Relaxed structures from a DFT study of F on O's site in amorphous In-Ga-Zn oxide (In:Ga:Zn = 3:1:1)

They can include metastable forms and reference structures, such as a clean host or a free molecule. Learned potentials proposed many of the starting structures, and made any amorphous part.

A periodic cell (FGa14In42O97Zn14, charge +1), relaxed in r2SCAN:
168
Lattice="12.9995 0 0 0 12.9995 0 0 0 12.9995" pbc="T T T"
O 5.013 5.632 0.149
O 12.498 2.339 0.183
O 2.428 2.436 0.164
In 0.815 4.04 0.366
In 1.718 11.344 0.408
O 8.074 6.735 0.461
In 9.073 4.601 0.573
O 9.736 2.598 0.741
O 8.716 9.444 0.667
O 9.012 12.455 0.651
Zn 3.846 1.198 0.892
In 12.751 8.902 0.854
O 3.632 10.371 1.039
In 5.653 3.876 1.059
O 11.386 10.782 1.107
Zn 7.044 8.516 1.173
Ga 5.283 11.262 1.183
O 2.435 4.862 1.363
O 0.264 6.943 1.438
O 10.947 7.926 1.576
O 0.999 0.018 1.732
Zn 4.835 6.642 1.845
O 3.124 7.716 1.813
In 11.423 2.436 1.945
O 4.818 12.859 1.858
O 7.46 4.271 2.004
O 0.933 10.21 2.02
O 12.486 4.423 2.076
Ga 1.823 6.39 2.149
O 6.525 10.309 2.119
Ga 11.598 6.212 2.249
O 4.544 2.507 2.259
Ga 9.067 0.033 2.358
O 9.914 5.36 2.368
In 10.009 9.685 2.422
In 12.338 11.93 2.627
O 10.848 0.505 2.653
O 6.386 7.459 2.711
O 7.733 1.165 2.94
In 8.235 6.441 2.94
O 4.767 5.105 3.016
In 2.788 9.659 2.976
In 3.079 3.835 3.165
O 9.043 11.421 3.447
In 5.583 0.983 3.489
In 8.019 3.169 3.617
In 1.829 0.48 3.681
O 1.47 2.596 3.727
O 9.117 8.248 3.686
O 1.603 5.612 3.826
O 11.178 2.99 3.935
O 11.657 10.309 3.946
O 11.781 6.596 4.086
In 7.132 10.789 4.075
O 2.408 11.434 4.128
In 0.001 4.054 4.188
Zn 5.944 8.196 4.447
O 4.362 9.442 4.396
O 1.549 8.712 4.454
O 3.701 0.848 4.61
O 7.634 5.221 4.619
O 0.075 12.69 4.565
O 6.171 2.781 4.713
O 5.863 12.254 4.665
In 5.498 4.934 4.962
Zn 10.366 11.344 5.039
In 0.553 6.96 5.101
In 10.598 8.038 5.217
Ga 10.533 1.935 5.274
In 0.654 10.486 5.296
O 8.823 2.573 5.433
O 3.535 4.048 5.381
O 6.966 9.388 5.532
In 4.019 11.665 5.498
O 5.079 6.931 5.73
O 10.313 0.144 5.871
In 3.332 8.378 5.896
In 3.323 2.126 6.229
O 0.141 4.846 6.186
Zn 8.763 5.073 6.226
O 9.89 9.852 6.185
Ga 6.993 2.353 6.345
O 11.945 2.248 6.437
O 9.399 6.939 6.524
O 12.378 8.144 6.466
In 12.78 0.308 6.634
O 2.049 6.955 6.589
O 2.538 10.196 6.596
O 1.901 0.636 6.729
Zn 8.245 8.787 6.81
O 12.499 11.234 6.877
O 7.373 0.694 7.065
In 2.559 5.011 7.097
Ga 9.134 0.283 7.313
O 5.168 2.123 7.255
Ga 11.922 3.93 7.291
O 7.311 3.968 7.274
O 10.136 4.338 7.428
O 4.515 11.854 7.538
In 5.641 6.869 7.843
O 4.539 5.168 7.876
O 2.32 3.114 8.016
In 10.922 10.442 8.017
In 0.085 7.252 8.204
O 7.432 7.63 8.197
In 5.628 0.401 8.387
O 9.383 11.845 8.405
Zn 5.559 3.716 8.471
O 4.137 8.356 8.491
In 3.212 10.452 8.54
O 9.59 1.504 8.666
In 9.493 6.876 8.663
O 9.584 9.032 8.744
O 12.767 0.622 8.786
In 1.965 1.054 8.785
In 8.753 3.429 8.902
O 1.593 5.881 8.881
O 12.411 3.685 9.048
O 11.488 6.566 9.318
O 1.164 8.712 9.287
O 2.001 11.949 9.428
Zn 11.47 1.852 9.511
Zn 2.626 7.434 9.475
O 6.729 2.791 9.662
O 4 0.941 9.802
In 1.367 4.058 9.894
O 8.885 5.262 9.862
Zn 0.132 12.05 9.911
O 6.729 12.502 9.888
O 11.849 10.664 9.951
Ga 8.527 9.384 10.184
In 8.835 12.855 10.182
Zn 5.248 8.335 10.289
O 6.714 9.547 10.252
O 5.794 6.381 10.358
O 4.209 10.581 10.527
O 1.542 2.01 10.636
O 3.433 4.361 10.734
In 11.351 4.932 10.701
Zn 0.052 9.202 10.747
O 10.421 3.01 10.76
Ga 5.966 11.118 10.778
Zn 3.338 12.319 10.812
O 8.829 7.749 10.95
O 3.528 7.416 11.213
O 10.69 0.262 11.284
In 3.586 2.386 11.327
O 8.997 10.894 11.271
Ga 4.382 5.741 11.439
In 7.589 6.081 11.365
Ga 6.903 2.542 11.465
O 0.323 4.825 11.537
O 8.229 1.321 11.582
O 11.605 8.999 12.048
In 11.143 11.272 12.019
O 0.206 12.118 12.006
Ga 9.966 1.789 12.108
O 7.417 4.151 12.253
O 1.391 9.415 12.378
O 5.347 2.344 12.486
O 10.504 5.68 12.454
In 0.934 1.028 12.562
O 6.31 11.33 12.595
O 2.908 12.88 12.554
In 9.945 7.727 12.714
In 3.271 8.633 12.849
F 5.443 8.499 12.889
Ga 8.118 11.066 12.997

A periodic cell (FGa14In42O97Zn14, charge +1), relaxed in HSE06:
168
Lattice="12.9995 0 0 0 12.9995 0 0 0 12.9995" pbc="T T T"
Ga 8.123 11.058 0.007
O 2.45 2.433 0.136
O 12.546 2.322 0.227
O 4.98 5.608 0.167
In 0.818 4.026 0.371
O 8.071 6.73 0.45
In 1.701 11.34 0.421
In 9.063 4.618 0.578
O 9.766 2.633 0.713
O 8.713 9.445 0.692
O 8.985 12.458 0.661
Zn 3.872 1.203 0.86
In 12.737 8.907 0.86
In 5.669 3.866 1.03
O 3.612 10.363 1.05
O 11.383 10.795 1.108
Zn 7.039 8.509 1.173
Ga 5.268 11.252 1.174
O 2.409 4.848 1.383
O 0.256 6.955 1.441
O 10.944 7.929 1.568
O 0.995 0.002 1.751
O 3.106 7.702 1.829
O 4.825 12.86 1.836
In 11.415 2.446 1.941
Zn 4.834 6.63 1.857
O 7.457 4.252 1.993
O 0.929 10.196 2.02
O 12.48 4.434 2.075
O 6.497 10.298 2.12
O 4.563 2.517 2.24
Ga 1.801 6.379 2.155
Ga 11.596 6.223 2.264
Ga 9.054 0.024 2.363
O 9.907 5.376 2.364
In 10.023 9.677 2.434
O 10.829 0.516 2.642
In 12.315 11.959 2.621
O 6.402 7.442 2.714
O 7.714 1.154 2.931
O 4.756 5.11 3.041
In 8.245 6.446 2.966
In 2.756 9.653 2.981
In 3.102 3.832 3.162
O 9.03 11.408 3.443
In 5.569 0.979 3.467
In 7.976 3.153 3.603
In 1.826 0.484 3.678
O 1.506 2.6 3.716
O 9.156 8.229 3.698
O 1.588 5.618 3.831
O 11.248 2.947 3.939
O 11.659 10.358 3.926
In 7.119 10.804 4.046
O 11.788 6.627 4.085
O 2.407 11.436 4.132
In 0.033 4.044 4.168
Zn 5.923 8.201 4.438
O 4.328 9.416 4.373
O 1.509 8.735 4.49
O 3.692 0.851 4.603
O 7.621 5.21 4.61
O 5.842 12.25 4.63
O 0.089 12.705 4.574
O 6.161 2.768 4.707
In 5.5 4.947 4.964
Zn 10.351 11.324 5.048
In 0.549 6.94 5.129
Ga 10.538 1.915 5.26
In 10.591 7.987 5.256
In 0.655 10.532 5.269
O 8.83 2.568 5.382
O 3.558 4.048 5.396
O 6.978 9.401 5.484
In 4.019 11.684 5.482
O 5.08 6.942 5.737
O 10.278 0.133 5.857
In 3.297 8.389 5.873
In 3.341 2.129 6.226
O 0.11 4.816 6.153
Zn 8.763 5.046 6.222
O 9.918 9.82 6.201
Ga 7.004 2.337 6.322
O 11.916 2.2 6.464
O 9.369 6.915 6.545
O 12.35 8.038 6.509
In 12.805 0.304 6.646
O 2.09 6.923 6.557
O 2.591 10.217 6.601
O 1.911 0.667 6.741
Zn 8.235 8.801 6.789
O 12.496 11.23 6.862
O 7.383 0.695 7.061
In 2.624 5.02 7.123
O 5.178 2.122 7.247
Ga 9.139 0.28 7.318
O 7.33 3.935 7.253
Ga 11.921 3.903 7.273
O 10.138 4.294 7.413
O 4.558 11.905 7.502
In 5.622 6.934 7.835
O 4.587 5.202 7.89
O 2.352 3.129 8.019
In 10.928 10.443 8.031
In 0.034 7.182 8.247
O 7.412 7.679 8.19
In 5.651 0.431 8.398
Zn 5.601 3.725 8.438
O 9.401 11.848 8.411
O 4.134 8.385 8.537
In 3.313 10.515 8.512
O 9.587 1.497 8.674
In 9.458 6.888 8.677
O 12.793 0.616 8.787
In 1.98 1.067 8.787
O 9.61 9.029 8.774
In 8.761 3.424 8.885
O 1.6 5.874 8.867
O 12.428 3.68 9.029
O 11.435 6.513 9.337
O 1.07 8.636 9.312
O 2.031 11.955 9.403
Zn 11.481 1.858 9.481
Zn 2.597 7.468 9.494
O 6.746 2.791 9.653
O 4.01 0.961 9.805
O 8.804 5.264 9.814
In 1.367 4.06 9.885
Zn 0.164 12.041 9.91
O 6.755 12.515 9.879
O 11.854 10.681 9.959
Ga 8.538 9.385 10.198
In 8.853 12.854 10.188
Zn 5.249 8.35 10.324
O 6.728 9.557 10.276
O 5.788 6.411 10.409
O 4.248 10.639 10.489
O 1.556 2.016 10.626
O 10.432 3.015 10.745
O 3.422 4.385 10.744
In 11.363 4.913 10.719
Zn 0.015 9.19 10.767
Ga 6 11.137 10.78
Zn 3.338 12.341 10.813
O 8.823 7.748 10.96
O 3.502 7.429 11.242
O 10.681 0.261 11.301
In 3.592 2.417 11.306
O 9.004 10.896 11.283
In 7.593 6.076 11.36
Ga 6.913 2.55 11.451
O 0.322 4.792 11.539
Ga 4.37 5.762 11.456
O 8.235 1.33 11.57
In 11.152 11.282 12.023
O 0.211 12.129 12.013
Ga 9.96 1.802 12.091
O 11.58 9.01 12.07
O 7.414 4.154 12.253
O 10.467 5.68 12.426
O 1.376 9.417 12.397
O 5.35 2.351 12.46
In 0.96 1.028 12.555
O 6.316 11.323 12.6
O 2.89 12.859 12.563
In 9.932 7.723 12.721
F 5.409 8.495 12.917
In 3.233 8.617 12.886
